Relaxed point defects in Zn4Te3Se (P-43m)

Each is one defect in a periodic cell, named by the atoms that it adds and removes. Nearby atoms may have rearranged, and its site needn't be the most stable one. Unless it was free, the lattice is the bulk crystal's, which may come from another functional.

As in place of one Te atom (AsSe12Te35Zn48, charge -1), relaxed in r2SCAN+rVV10:
96
Lattice="5.9743 11.9485 5.9743 5.9743 5.9743 -11.9485 -5.9743 11.9485 -5.9743" pbc="T T T"
Zn 1.317 19.525 -16.337
Te 2.99 11.95 -14.926
Te -0.001 14.946 -14.937
Te 2.97 17.959 -14.941
Zn 4.555 13.375 -13.36
Zn 1.441 16.515 -13.39
Zn 4.522 19.357 -13.377
Zn 4.522 25.325 -13.397
Se -0.002 11.952 -11.952
Te 2.981 14.938 -11.955
Se -0.011 17.955 -11.974
Te 2.971 20.929 -11.979
Se 5.987 6.014 -11.909
Te 3.01 8.979 -11.912
Se 5.963 11.931 -11.918
Se 5.973 23.9 -11.946
Zn 1.449 13.375 -10.503
Zn -1.425 16.513 -10.533
Zn 4.532 16.481 -10.514
Zn 1.443 19.369 -10.543
Zn 7.409 19.356 -10.508
Zn 4.518 22.447 -10.526
Zn 7.412 25.334 -10.507
Zn 4.667 10.379 -10.358
Te 0.004 8.967 -8.961
As 5.977 8.971 -8.953
Te 3.001 11.932 -8.97
Te 8.948 11.933 -8.952
Te -0.005 14.942 -8.971
Te 5.972 14.933 -8.963
Te 2.983 17.929 -8.969
Te 8.968 17.935 -8.951
Te 5.974 20.915 -8.96
Te 2.985 23.9 -8.967
Te 3.004 6.01 -8.947
Te -2.984 11.953 -8.949
Zn 4.665 7.565 -7.552
Zn 7.287 10.386 -7.557
Zn 1.451 10.524 -7.406
Zn -1.444 13.411 -7.394
Zn 4.531 13.37 -7.413
Zn 1.433 16.489 -7.422
Zn 7.408 16.482 -7.419
Zn 4.534 19.358 -7.417
Zn 10.517 19.376 -7.379
Zn 7.429 22.441 -7.392
Zn 1.43 22.459 -7.422
Zn 4.534 25.339 -7.418
Te 2.983 2.995 -5.974
Se 0.003 5.975 -5.974
Te -2.983 8.969 -5.968
Te 3.001 8.955 -5.999
Se 5.986 11.934 -6.001
Se -0.005 11.953 -5.972
Te 2.984 14.94 -5.978
Te 8.965 14.941 -5.969
Se 0.001 17.929 -5.976
Se 5.971 17.923 -5.978
Te 2.983 20.912 -5.974
Te -2.999 14.933 -5.948
Zn 1.454 7.428 -4.551
Zn 4.538 10.515 -4.568
Zn 7.401 13.371 -4.562
Zn -1.454 10.539 -4.515
Zn 1.433 13.387 -4.537
Zn -1.457 16.497 -4.541
Zn 4.534 16.483 -4.543
Zn 10.501 16.518 -4.535
Zn 1.429 19.365 -4.531
Zn 7.425 19.357 -4.544
Zn 4.532 22.464 -4.535
Te 0.006 2.997 -2.977
Te 2.983 5.972 -2.988
Te -0.005 8.96 -2.987
Te 5.972 8.963 -2.998
Te 2.989 11.945 -2.994
Te -0.008 14.936 -2.988
Te 5.98 14.935 -2.994
Te 2.987 17.925 -2.985
Te 0.008 20.924 -2.97
Zn 7.424 16.505 -1.462
Zn 1.442 4.547 -1.407
Zn 4.534 7.412 -1.445
Zn 1.436 10.508 -1.444
Zn 4.536 13.384 -1.448
Zn 1.427 16.483 -1.442
Zn 4.541 19.368 -1.436
Zn 1.426 22.495 -1.397
Te 2.989 8.963 0.002
Se 0.003 11.946 0.001
Se 5.973 11.951 0.001
Te 2.987 14.934 -0.003
Zn 1.441 7.394 1.436
Zn 4.531 10.512 1.443
Zn 7.412 13.39 1.443
Zn 4.539 16.485 1.438

As in place of one Te atom (AsSe12Te35Zn48, atomic moments summing to 0.7 μB), relaxed in r2SCAN+rVV10:
96
Lattice="5.9743 11.9485 5.9743 5.9743 5.9743 -11.9485 -5.9743 11.9485 -5.9743" pbc="T T T"
Zn 1.278 19.466 -16.357
Te -0.003 14.945 -14.941
Te 2.964 17.964 -14.946
Zn 1.445 16.5 -13.399
Zn 4.506 19.371 -13.378
Zn 4.514 25.321 -13.388
Se 0.012 17.947 -11.965
Te 2.96 20.937 -11.972
Se 5.974 6.001 -11.929
Te 3.02 8.995 -11.911
Se 0.004 11.956 -11.948
Se 5.968 11.958 -11.933
Te 2.983 14.948 -11.948
Se 5.965 17.936 -11.949
Se 5.967 23.901 -11.946
Zn 1.452 13.373 -10.502
Zn 7.418 13.38 -10.5
Zn -1.416 16.504 -10.524
Zn 4.527 16.498 -10.508
Zn 1.453 19.367 -10.523
Zn 7.401 19.365 -10.509
Zn 4.512 22.455 -10.521
Zn 7.408 25.332 -10.512
Zn 4.692 10.409 -10.395
As 5.982 9.003 -8.964
Te -2.996 11.949 -8.951
Te 3.015 11.936 -8.975
Te -0.009 14.939 -8.954
Te 5.974 14.953 -8.959
Te 8.963 17.943 -8.955
Te 5.977 20.935 -8.957
Te 2.982 23.905 -8.958
Te 3.032 6.029 -8.944
Te 0.016 8.986 -8.95
Te 8.932 11.926 -8.941
Te 2.986 17.938 -8.944
Zn 4.709 7.529 -7.523
Zn 7.258 10.397 -7.515
Zn 1.47 10.535 -7.401
Zn -1.461 13.392 -7.393
Zn 4.532 13.382 -7.413
Zn 1.432 16.49 -7.409
Zn 7.407 16.501 -7.408
Zn 4.55 19.379 -7.402
Zn 10.509 19.379 -7.389
Zn 1.428 22.46 -7.412
Zn 7.444 22.457 -7.393
Zn 4.539 25.336 -7.415
Te 2.995 3.002 -5.97
Se 0.012 5.991 -5.976
Te -2.99 8.973 -5.973
Te 3.032 8.964 -6.009
Se 5.983 11.949 -5.988
Se 0 11.962 -5.97
Te 2.992 14.948 -5.967
Te 8.956 14.943 -5.974
Se -0.012 17.929 -5.972
Se 5.985 17.947 -5.959
Te 2.98 20.919 -5.963
Te -3.026 14.934 -5.939
Zn 1.465 7.423 -4.556
Zn 4.531 10.527 -4.552
Zn -1.457 10.537 -4.531
Zn 1.435 13.395 -4.532
Zn 7.404 13.381 -4.544
Zn -1.468 16.496 -4.538
Zn 4.543 16.502 -4.535
Zn 10.493 16.503 -4.541
Zn 1.425 19.361 -4.531
Zn 7.443 19.382 -4.525
Zn 4.541 22.467 -4.532
Te 0.005 3.006 -2.984
Te -2.978 5.988 -2.986
Te 2.994 5.981 -2.986
Te 0.009 8.977 -3.002
Te 5.97 8.97 -2.993
Te 2.997 11.967 -2.983
Te -0.019 14.943 -2.99
Te 5.993 14.96 -2.981
Te 2.986 17.937 -2.98
Te -0.015 20.917 -2.982
Zn 1.438 4.551 -1.418
Zn -1.424 7.419 -1.429
Zn 4.533 7.423 -1.434
Zn 1.429 10.526 -1.441
Zn 4.548 13.406 -1.432
Zn 1.423 16.49 -1.448
Zn 7.446 16.522 -1.442
Zn 4.548 19.378 -1.437
Zn 1.414 22.467 -1.418
Te 2.978 8.977 0.002
Se 5.977 11.962 0.005
Te 2.982 14.949 -0.001
Zn 4.525 10.528 1.44
Zn 7.415 13.393 1.443
Zn 4.541 16.494 1.431

Cu in place of one Zn atom (CuSe6Te18Zn23, charge +1, atomic moments summing to 1.4 μB), relaxed in r2SCAN+rVV10:
48
Lattice="-5.9743 -5.9743 5.9743 -5.9743 5.9743 5.9743 -5.9743 0 -11.9485" pbc="T T T"
Te -8.956 -0.032 -8.933
Zn -7.401 1.425 -7.402
Se -11.944 0.004 -5.967
Se -5.983 0.003 -5.958
Te -8.956 3.002 -5.988
Te -8.979 -3.034 -5.911
Cu -10.588 -4.586 -4.605
Zn -13.346 -1.463 -4.554
Zn -7.411 -1.436 -4.517
Zn -10.51 1.446 -4.54
Zn -4.543 1.451 -4.525
Te -11.873 -3.032 -3.002
Te -14.905 -0.024 -2.99
Te -8.958 0.009 -2.988
Te -3 -0.006 -2.992
Te -11.961 3.003 -2.986
Zn -10.486 -1.438 -1.429
Zn -4.537 -1.422 -1.425
Zn -13.378 1.427 -1.425
Zn -7.4 1.443 -1.432
Zn -10.547 4.571 -1.442
Te -8.947 -2.993 0.016
Se -11.93 0.003 -0.011
Se -5.968 0.004 0.007
Te -8.958 3.019 -0.029
Zn -13.384 -1.41 1.412
Zn -1.446 -1.434 1.416
Zn -10.498 1.447 1.426
Zn -7.41 4.551 1.433
Zn -7.392 -1.426 1.451
Zn -4.535 1.437 1.46
Te -14.973 0.072 2.939
Te -11.958 -2.956 2.995
Te -5.965 -3.009 2.988
Te -8.952 0.009 2.983
Te -11.931 2.98 2.99
Te -5.984 2.988 2.978
Zn -7.424 -4.546 4.528
Zn -10.495 -1.421 4.549
Zn -13.371 1.446 4.549
Zn -7.409 1.444 4.535
Zn -4.55 4.538 4.52
Zn -4.572 -1.459 4.568
Te -8.956 -3.002 5.983
Se -11.944 0.003 5.975
Te -8.965 2.982 5.966
Se -5.979 5.965 5.954
Zn -10.491 1.431 7.409

Cu in place of one Zn atom (CuSe12Te36Zn47, charge -1), relaxed in r2SCAN+rVV10:
96
Lattice="5.9743 11.9485 5.9743 5.9743 5.9743 -11.9485 -5.9743 11.9485 -5.9743" pbc="T T T"
Te 0.008 14.948 -14.933
Zn 1.479 16.526 -13.416
Te 2.988 14.938 -11.953
Se 0.004 17.934 -11.96
Te 2.989 20.912 -11.958
Te 3.005 8.963 -11.941
Se 0.002 11.949 -11.95
Zn 4.573 10.488 -10.468
Zn 1.442 13.39 -10.511
Zn -1.429 16.495 -10.524
Zn 4.537 16.482 -10.517
Zn 1.442 19.362 -10.523
Zn 4.532 22.455 -10.521
Te 3.004 5.982 -8.96
Te 6.031 8.93 -9
Te 2.983 11.948 -8.96
Te -0.003 14.938 -8.967
Te 5.973 14.931 -8.96
Te 2.991 17.923 -8.964
Te 5.976 20.909 -8.964
Te 2.991 23.9 -8.961
Te -2.983 11.958 -8.945
Zn 4.575 7.463 -7.442
Zn 1.427 10.521 -7.406
Zn 7.376 10.49 -7.441
Zn -1.466 13.438 -7.374
Zn 4.531 13.381 -7.412
Zn 1.431 16.487 -7.418
Zn 7.416 16.481 -7.42
Zn 4.536 19.359 -7.416
Zn 7.421 22.448 -7.404
Zn 1.435 22.46 -7.418
Zn 4.546 25.346 -7.415
Se 0.001 5.975 -5.973
Te -2.98 8.974 -5.963
Te 2.983 8.964 -5.978
Se -0.01 11.96 -5.971
Se 5.972 11.952 -5.972
Te 2.983 14.94 -5.974
Te 8.965 14.939 -5.97
Se 0.004 17.927 -5.976
Se 5.977 17.923 -5.977
Te 2.99 20.912 -5.973
Se -5.947 11.969 -5.949
Te -3.026 14.904 -5.919
Cu -4.551 13.38 -4.551
Zn -1.465 16.465 -4.573
Zn 10.544 16.513 -4.563
Zn 1.44 7.416 -4.534
Zn 4.532 10.512 -4.545
Zn -1.463 10.554 -4.494
Zn 1.428 13.388 -4.533
Zn 7.412 13.384 -4.544
Zn 4.534 16.486 -4.541
Zn 1.432 19.359 -4.537
Zn 7.425 19.361 -4.539
Zn 4.528 22.472 -4.53
Te 0.009 2.989 -2.969
Te -2.984 5.971 -2.986
Te 2.99 5.974 -2.993
Te -0.003 8.963 -2.986
Te 5.975 8.964 -2.992
Te 2.986 11.949 -2.984
Te -3.026 12.007 -3.026
Te -0.009 14.938 -2.987
Te 5.977 14.937 -2.986
Te -2.988 17.916 -2.988
Te 2.991 17.925 -2.985
Te 0.008 20.914 -2.981
Te 5.975 20.91 -2.992
Zn -1.462 13.348 -1.463
Zn 1.483 4.514 -1.403
Zn -1.428 7.41 -1.428
Zn 4.537 7.407 -1.444
Zn 1.433 10.507 -1.437
Zn 4.534 13.385 -1.439
Zn 1.43 16.481 -1.446
Zn 7.419 16.498 -1.449
Zn -1.445 19.36 -1.448
Zn 4.536 19.372 -1.429
Zn 1.419 22.489 -1.402
Se 0.006 5.966 0.004
Te 2.991 8.958 -0.001
Se 0.002 11.948 0.001
Se 5.975 11.949 0.001
Te 2.985 14.936 0
Te 8.958 14.937 -0.001
Se 0.002 17.928 0
Zn 1.439 7.401 1.437
Zn 4.535 10.505 1.441
Zn 1.439 13.374 1.437
Zn 7.412 13.387 1.449
Zn 4.546 16.473 1.444
Zn 1.441 19.368 1.44
Te 2.996 11.954 2.993
Zn 4.574 13.358 4.572

Cu in place of one Zn atom (CuSe12Te36Zn47, atomic moments summing to 0.7 μB), relaxed in r2SCAN+rVV10:
96
Lattice="5.9743 11.9485 5.9743 5.9743 5.9743 -11.9485 -5.9743 11.9485 -5.9743" pbc="T T T"
Te 0.005 14.94 -14.939
Zn 1.469 16.496 -13.421
Se 0.019 17.918 -11.962
Te 2.995 20.901 -11.953
Te 2.997 8.953 -11.949
Se 0 11.948 -11.948
Te -2.984 14.933 -11.946
Te 2.977 14.932 -11.942
Zn 4.56 10.487 -10.503
Zn 1.433 13.373 -10.501
Zn -1.426 16.481 -10.519
Zn 4.545 16.473 -10.518
Zn 1.445 19.352 -10.515
Zn 4.54 22.45 -10.517
Te 0.006 8.957 -8.96
Te 6.043 8.951 -9.014
Te 2.992 11.933 -8.959
Te 5.978 14.922 -8.962
Te 2.988 17.905 -8.962
Te 0.007 20.902 -8.958
Te 5.978 20.905 -8.959
Te 2.993 23.891 -8.962
Te -0.021 14.925 -8.936
Zn 4.581 7.405 -7.46
Zn 1.438 10.502 -7.404
Zn 7.408 10.497 -7.42
Zn -1.476 13.373 -7.37
Zn 4.537 13.374 -7.415
Zn 1.438 16.474 -7.405
Zn 7.412 16.475 -7.415
Zn 4.534 19.351 -7.418
Zn 7.417 22.447 -7.405
Zn 1.44 22.455 -7.41
Zn 4.542 25.337 -7.418
Se 0.002 5.972 -5.975
Te 3.018 8.947 -5.998
Te -2.988 8.963 -5.972
Se -0.005 11.939 -5.959
Se 5.977 11.942 -5.974
Se -5.959 11.966 -5.963
Te 2.993 14.929 -5.969
Te 8.96 14.927 -5.974
Se 0.003 17.916 -5.973
Se 5.975 17.919 -5.977
Te 2.991 20.904 -5.97
Te -3.031 14.919 -5.907
Cu -4.557 13.354 -4.557
Zn 10.533 16.484 -4.57
Zn 1.45 7.397 -4.543
Zn -1.465 10.518 -4.508
Zn 4.547 10.5 -4.541
Zn 1.437 13.377 -4.532
Zn 7.415 13.376 -4.538
Zn -1.439 16.469 -4.54
Zn 4.542 16.481 -4.537
Zn 1.438 19.35 -4.535
Zn 7.418 19.351 -4.54
Zn 4.538 22.458 -4.533
Te 0.003 2.979 -2.977
Te 2.992 5.957 -2.983
Te 0.011 8.953 -2.997
Te 2.99 11.93 -2.989
Te -3.01 11.994 -3.019
Te 0.001 14.925 -2.98
Te 5.979 14.93 -2.984
Te -2.975 17.922 -2.98
Te 2.99 17.916 -2.982
Te 8.977 17.913 -2.999
Te 0.002 20.901 -2.989
Te 2.978 23.887 -2.974
Zn -1.451 13.348 -1.453
Zn 1.447 4.509 -1.411
Zn -1.44 7.408 -1.442
Zn 4.536 7.4 -1.439
Zn 1.434 10.499 -1.433
Zn 4.533 13.377 -1.441
Zn 1.437 16.475 -1.434
Zn 7.417 16.485 -1.44
Zn -1.435 19.355 -1.437
Zn 4.534 19.361 -1.434
Zn 1.407 22.458 -1.417
Se -0.004 5.976 -0.007
Te 2.99 8.948 0.001
Se 0.006 11.942 0.003
Se 5.975 11.945 -0.001
Te 2.993 14.929 0.006
Se 0.006 17.92 0.003
Zn 1.44 7.393 1.438
Zn 4.537 10.501 1.436
Zn 1.439 13.374 1.439
Zn 7.411 13.377 1.443
Zn 4.547 16.473 1.445
Zn 1.441 19.357 1.439
Te 2.987 11.938 2.985
Te 2.988 17.914 2.988
Zn 4.547 13.352 4.547

Bi in place of one Te atom (BiSe6Te17Zn24, charge +1, atomic moments summing to 1.4 μB), relaxed in r2SCAN+rVV10:
48
Lattice="-5.9743 -5.9743 5.9743 -5.9743 5.9743 5.9743 -5.9743 0 -11.9485" pbc="T T T"
Zn -7.486 1.281 -7.267
Te -8.986 -2.983 -5.976
Se -11.899 0.033 -6.018
Te -8.932 3 -5.974
Se -5.943 -0.054 -5.944
Zn -10.55 -4.627 -4.623
Zn -7.434 -1.464 -4.507
Zn -4.534 1.441 -4.526
Zn -10.5 1.45 -4.525
Bi -11.918 -2.995 -3.003
Te -5.979 -2.975 -2.958
Te -14.927 0.023 -2.976
Te -8.983 -0.009 -2.978
Te -2.983 -0.002 -2.996
Te -11.946 2.986 -2.991
Te -5.97 2.976 -2.973
Zn -4.53 -1.423 -1.435
Zn -7.41 1.434 -1.423
Zn -13.377 1.458 -1.422
Zn -10.48 4.504 -1.446
Zn -10.571 -1.333 -1.342
Te -8.998 -2.984 -0.018
Se -5.969 -0.002 -0.004
Te -8.952 2.974 0.011
Se -11.974 0.066 0.072
Zn -7.423 -1.429 1.413
Zn -4.538 1.436 1.418
Zn -7.41 4.546 1.425
Zn -13.37 -1.426 1.471
Zn -10.502 1.473 1.484
Te -2.947 -0.009 2.941
Te -5.972 2.97 2.95
Te -5.976 -2.979 2.957
Te -14.95 0.006 2.986
Te -8.962 -0.016 2.984
Zn -7.375 -4.562 4.503
Zn -10.506 -1.429 4.547
Zn -4.526 -1.445 4.504
Zn -13.388 1.44 4.543
Zn -7.421 1.446 4.502
Zn -4.517 4.491 4.478
Se -5.964 5.9 5.897
Te -8.915 -3.015 5.965
Se -11.949 -0.001 5.97
Te -8.961 2.973 5.957
Zn -7.489 -1.273 7.281
Zn -10.515 1.441 7.39
Zn -7.386 4.503 7.367

Bi in place of one Te atom (BiSe6Te17Zn24, charge +3), loosely relaxed in r2SCAN+rVV10:
48
Lattice="-5.9743 -5.9743 5.9743 -5.9743 5.9743 5.9743 -5.9743 0 -11.9485" pbc="T T T"
Te -8.867 0.076 -8.974
Zn -7.181 1.37 -7.379
Te -8.982 -2.962 -6.075
Te -8.903 2.963 -6.096
Se -6.111 -0.179 -5.791
Zn -10.212 -4.96 -5.148
Zn -10.491 1.498 -4.611
Zn -7.54 -1.588 -4.386
Zn -4.756 1.349 -4.433
Te -11.939 2.996 -3.067
Te -3.049 0.028 -2.99
Te -8.996 0.063 -2.993
Te -6.082 3.066 -2.952
Te -6.044 -2.994 -2.853
Bi -10.93 -3.46 -2.552
Zn -13.392 1.499 -1.574
Zn -4.527 -1.428 -1.404
Zn -7.452 1.49 -1.4
Zn -10.696 4.426 -1.291
Zn -10.216 -0.809 -0.959
Te -9.239 -3.086 -0.055
Se -5.951 0.062 -0.043
Te -9.016 2.985 0.044
Se -12.083 0.177 0.097
Zn -13.393 -1.489 1.316
Zn -1.5 -1.467 1.433
Zn -7.267 -1.207 1.529
Zn -4.513 1.447 1.453
Zn -7.484 4.559 1.457
Zn -10.556 1.538 1.555
Te -5.989 -2.985 2.902
Te -6.023 2.964 2.901
Te -9.028 -0.018 2.979
Te -15.157 0.012 3.098
Zn -4.531 -1.388 4.393
Zn -4.557 4.426 4.417
Zn -7.418 -4.514 4.452
Zn -7.426 1.456 4.471
Zn -10.529 -1.461 4.569
Zn -13.339 1.367 4.608
Se -6.053 5.854 5.827
Se -5.907 0.052 5.874
Te -8.966 2.963 5.946
Te -8.923 -3.02 5.957
Se -11.965 -0.047 6.019
Zn -7.65 -1.088 7.028
Zn -10.506 1.434 7.37
Te -8.957 -0.027 8.948

Bi in place of one Te atom (BiSe6Te17Zn24, charge +2, atomic moments summing to 2.1 μB), relaxed in r2SCAN+rVV10:
48
Lattice="-5.9743 -5.9743 5.9743 -5.9743 5.9743 5.9743 -5.9743 0 -11.9485" pbc="T T T"
Zn -7.507 1.267 -7.246
Te -8.979 -2.96 -5.983
Te -8.943 3.012 -5.975
Se -5.955 -0.043 -5.924
Zn -10.415 -4.706 -4.714
Zn -7.419 -1.468 -4.487
Zn -4.549 1.443 -4.503
Zn -10.522 1.455 -4.536
Bi -11.951 -2.976 -2.994
Te -5.973 -2.989 -2.963
Te -14.913 0.004 -2.985
Te -8.983 0.004 -3.001
Te -2.99 -0.007 -2.995
Te -11.951 2.989 -2.993
Te -5.988 2.982 -2.964
Zn -4.532 -1.426 -1.433
Zn -7.416 1.439 -1.409
Zn -13.376 1.455 -1.443
Zn -10.525 4.495 -1.417
Zn -10.431 -1.27 -1.262
Te -8.985 -3.01 0
Se -5.971 -0.001 -0.009
Te -8.968 2.976 0.009
Se -11.99 0.045 0.054
Zn -7.403 -1.421 1.421
Zn -4.551 1.441 1.419
Zn -7.421 4.547 1.421
Zn -13.382 -1.428 1.475
Zn -10.491 1.456 1.481
Te -2.948 0.005 2.936
Te -5.977 2.985 2.949
Te -5.959 -2.988 2.955
Te -14.973 0.007 3.029
Te -8.962 -0.032 2.981
Zn -7.401 -4.537 4.486
Zn -10.526 -1.42 4.539
Zn -4.539 -1.426 4.495
Zn -13.367 1.441 4.546
Zn -7.432 1.457 4.482
Zn -4.53 4.504 4.478
Se -5.931 0.048 5.909
Se -5.994 5.932 5.909
Te -8.935 -3.01 5.955
Se -11.951 -0.002 5.975
Te -8.957 2.976 5.953
Zn -7.493 -1.266 7.22
Zn -10.509 1.441 7.374
Zn -7.399 4.498 7.376

Bi in place of one Te atom (BiSe12Te35Zn48, charge -1), relaxed in r2SCAN+rVV10:
96
Lattice="5.9743 11.9485 5.9743 5.9743 5.9743 -11.9485 -5.9743 11.9485 -5.9743" pbc="T T T"
Zn 1.415 19.375 -16.471
Te 2.983 11.95 -14.932
Te 0.003 14.946 -14.936
Zn 1.443 16.509 -13.388
Zn 4.526 19.358 -13.385
Se -0.001 11.955 -11.954
Te 2.983 14.939 -11.953
Se -0.004 17.903 -11.922
Se 5.974 17.923 -11.945
Te 3.002 20.917 -11.942
Zn 4.571 10.498 -10.491
Zn 1.44 13.386 -10.508
Zn -1.432 16.477 -10.499
Zn 4.535 16.479 -10.513
Zn 1.445 19.36 -10.526
Zn 7.408 19.353 -10.507
Zn 4.54 22.448 -10.515
Te 0.007 8.961 -8.961
Bi 5.981 8.959 -8.954
Te -2.969 11.948 -8.964
Te 2.975 11.957 -8.965
Te 0.01 14.935 -8.965
Te 5.975 14.932 -8.962
Te 2.99 17.921 -8.96
Te 8.965 17.924 -8.956
Te 5.975 20.91 -8.959
Te 2.994 23.901 -8.961
Zn 4.563 7.429 -7.418
Zn 1.456 10.511 -7.408
Zn 7.385 10.509 -7.422
Zn -1.421 13.395 -7.414
Zn 4.532 13.375 -7.413
Zn 1.436 16.485 -7.415
Zn 7.409 16.48 -7.414
Zn 4.538 19.356 -7.415
Zn 10.511 19.367 -7.393
Zn 7.409 22.448 -7.409
Zn 1.435 22.459 -7.422
Zn 4.536 25.343 -7.413
Te 2.981 2.987 -5.966
Se -0.006 5.973 -5.961
Te -2.981 8.963 -5.978
Te 2.969 8.954 -5.955
Se 0.006 11.947 -5.978
Te -2.963 14.928 -5.983
Te 2.984 14.938 -5.972
Te 8.966 14.938 -5.969
Se 0.001 17.924 -5.981
Se 5.973 17.92 -5.974
Te 2.989 20.91 -5.978
Te 8.95 20.919 -5.975
Se 5.977 11.979 -5.946
Zn 4.532 10.514 -4.551
Zn 1.434 7.414 -4.525
Zn -1.423 10.508 -4.533
Zn 1.433 13.383 -4.537
Zn 7.408 13.399 -4.525
Zn -1.451 16.49 -4.54
Zn 4.534 16.482 -4.54
Zn 10.504 16.507 -4.537
Zn 1.437 19.353 -4.544
Zn 7.425 19.356 -4.539
Zn 4.546 22.456 -4.542
Te 0.005 2.988 -2.979
Te 2.984 5.967 -2.984
Te -0.001 8.958 -2.98
Te 5.975 8.962 -2.993
Te -2.963 11.937 -2.997
Te 2.98 11.943 -2.984
Te -0.002 14.937 -2.987
Te 5.96 14.934 -2.973
Te -2.966 17.936 -2.98
Te 2.988 17.923 -2.985
Te 8.941 17.913 -2.972
Te 0.014 20.915 -3.001
Zn 1.44 22.459 -1.451
Zn 1.444 4.536 -1.416
Zn -1.436 7.419 -1.439
Zn 4.535 7.411 -1.445
Zn 1.431 10.509 -1.435
Zn 4.526 13.377 -1.439
Zn 1.429 16.485 -1.439
Zn 7.4 16.485 -1.437
Zn -1.43 19.371 -1.448
Zn 4.543 19.363 -1.436
Se -0.002 5.998 -0.018
Te 2.989 8.964 -0.001
Se 5.975 11.949 0
Te 2.982 14.933 0.002
Se 0.002 17.931 0.002
Se 0.008 23.875 -0.025
Zn 1.442 7.398 1.437
Zn 4.532 10.512 1.435
Zn 7.413 13.382 1.445
Zn 4.534 16.481 1.443
Zn 1.439 19.365 1.438

Bi in place of one Te atom (BiSe12Te35Zn48, atomic moments summing to 0.7 μB), relaxed in r2SCAN+rVV10:
96
Lattice="5.9743 11.9485 5.9743 5.9743 5.9743 -11.9485 -5.9743 11.9485 -5.9743" pbc="T T T"
Zn 1.35 19.279 -16.546
Te 0.002 14.938 -14.939
Zn 1.459 16.471 -13.394
Zn 4.506 19.383 -13.393
Zn 4.527 25.332 -13.389
Se 0.007 11.952 -11.951
Se 5.947 17.945 -11.951
Te 2.995 8.993 -11.949
Te -2.978 14.939 -11.945
Te 2.995 14.932 -11.944
Se 0.053 17.872 -11.881
Te 2.982 20.936 -11.943
Se 5.966 23.902 -11.949
Zn 4.613 10.572 -10.574
Zn 1.445 13.376 -10.509
Zn 7.425 13.41 -10.494
Zn -1.433 16.459 -10.484
Zn 4.523 16.501 -10.509
Zn 1.467 19.386 -10.486
Zn 7.391 19.375 -10.517
Zn 4.526 22.466 -10.509
Te 3.023 6 -8.951
Bi 5.989 9.008 -8.964
Te -2.984 11.947 -8.966
Te 3.008 11.951 -8.969
Te 5.969 14.957 -8.956
Te 8.946 17.935 -8.971
Te 5.968 20.927 -8.962
Te 0.012 8.977 -8.95
Te 8.939 11.942 -8.942
Te 0.008 14.921 -8.944
Te 2.996 17.934 -8.934
Te 2.988 23.908 -8.95
Zn 1.469 10.52 -7.411
Zn -1.446 13.38 -7.404
Zn 4.523 13.41 -7.407
Zn 1.431 16.492 -7.403
Zn 7.405 16.502 -7.406
Zn 4.554 19.381 -7.396
Zn 10.485 19.38 -7.427
Zn 1.436 22.467 -7.407
Zn 7.414 22.46 -7.42
Zn 4.544 25.338 -7.411
Zn 4.634 7.33 -7.344
Zn 7.339 10.577 -7.323
Se 0.008 5.994 -5.966
Te -2.991 8.968 -5.977
Te 3.036 8.958 -5.996
Se 0.012 11.956 -5.976
Te -3.023 14.928 -5.962
Te 8.956 14.942 -5.978
Te 2.99 14.961 -5.954
Se -0.018 17.924 -5.972
Se 5.994 17.951 -5.954
Te 2.985 20.917 -5.966
Se 5.957 12.029 -5.904
Zn -1.441 10.525 -4.55
Zn 1.458 7.421 -4.544
Zn 4.525 10.531 -4.522
Zn 1.433 13.399 -4.531
Zn 7.419 13.436 -4.489
Zn -1.467 16.489 -4.536
Zn 4.546 16.517 -4.524
Zn 10.502 16.48 -4.541
Zn 1.43 19.356 -4.542
Zn 7.441 19.394 -4.521
Zn 4.548 22.46 -4.541
Te -2.988 5.981 -2.995
Te 2.998 5.981 -2.987
Te 0.013 8.991 -3.013
Te 5.971 8.976 -2.98
Te -2.998 11.96 -3.002
Te 2.984 11.971 -2.971
Te -0.015 14.95 -2.99
Te 5.979 14.98 -2.953
Te 2.983 17.941 -2.978
Te -0.02 20.903 -3.009
Zn 1.434 4.546 -1.452
Zn -1.436 7.445 -1.482
Zn 1.437 22.433 -1.476
Zn 4.534 7.426 -1.431
Zn 1.418 10.535 -1.434
Zn 4.543 13.405 -1.426
Zn 1.427 16.493 -1.444
Zn 7.437 16.517 -1.42
Zn 4.543 19.374 -1.434
Se 0.021 6.048 -0.053
Te 2.977 8.983 -0.004
Se 5.976 11.961 0.003
Te 2.976 14.948 0.001
Zn 4.524 10.53 1.431
Zn 7.414 13.388 1.437
Zn 4.534 16.493 1.429
Zn 1.434 19.359 1.431
Te 5.972 14.943 2.979
Se 5.941 11.9 5.903

Ge in place of one Se atom (GeSe5Te18Zn24), relaxed in r2SCAN+rVV10:
48
Lattice="-5.9743 -5.9743 5.9743 -5.9743 5.9743 5.9743 -5.9743 0 -11.9485" pbc="T T T"
Zn -7.397 -1.42 -10.475
Zn -7.448 1.343 -7.407
Te -8.953 -2.977 -6.069
Se -5.959 -0.018 -5.99
Te -8.948 2.936 -6.006
Zn -7.419 -1.432 -4.569
Zn -4.551 1.439 -4.551
Zn -10.524 1.441 -4.548
Zn -10.1 -4.145 -4.138
Te -12.043 -2.992 -2.989
Te -6 -2.996 -3.004
Te -8.986 -0.026 -3.01
Te -3.012 0.005 -3.014
Te -11.97 2.942 -2.969
Te -5.985 2.976 -2.993
Zn -10.547 -1.439 -1.451
Zn -4.534 -1.45 -1.461
Zn -13.367 1.355 -1.458
Zn -7.427 1.419 -1.466
Zn -16.434 -1.389 -1.399
Zn -10.544 4.482 -1.429
Te -8.988 -2.99 -0.029
Se -11.955 -0.024 0.017
Se -5.981 0.002 -0.038
Te -8.961 2.964 -0.008
Zn -13.383 -1.502 1.389
Zn -7.417 -1.421 1.39
Zn -10.521 1.437 1.434
Zn -4.541 1.435 1.415
Zn -7.429 4.512 1.462
Te -6.027 -2.979 2.94
Te -14.904 -0.085 3.01
Te -8.975 -0.01 2.967
Te -3.045 -0.038 2.994
Te -5.954 2.987 2.997
Zn -7.402 -4.534 4.547
Zn -10.543 -1.417 4.532
Zn -4.64 -1.424 4.506
Zn -7.449 1.459 4.516
Zn -13.378 1.428 4.557
Ge -6.223 5.726 5.737
Te -9.009 -2.983 5.926
Se -11.974 -0.013 5.989
Se -6.002 0.016 5.959
Te -8.985 2.981 5.989
Zn -7.451 -1.429 7.318
Zn -10.536 1.428 7.418
Te -8.942 -0.029 8.916
